Relaxed surfaces of NaGa2PSe2 (I-4m2)

Miller indices refer to the conventional cell with roughly a = 3.9 Å, c = 19.2 Å. A slab's termination, or an adsorbate's site, needn't be the most stable one. Unless it was free, the lattice is the bulk crystal's, which may come from another functional.

A (001) slab (4 Ga, 2 Na, 2 P and 4 Se atoms), relaxed in r2SCAN+rVV10 with the first 5 atoms held:
12
Lattice="3.895 0 0 0 3.895 0 0 0 31.9725" pbc="T T F"
Se 0 1.948 12.958
Na 0 0 14.977
Se 1.948 0 16.996
Ga 1.948 1.948 18.435
P 0 1.948 19.77
Se 0 1.948 7.377
Ga 0 0 8.81
P 1.948 0 10.179
Ga 1.948 1.948 11.501
Ga 0 0 21.096
Se 1.948 0 22.56
Na 1.948 1.948 24.552
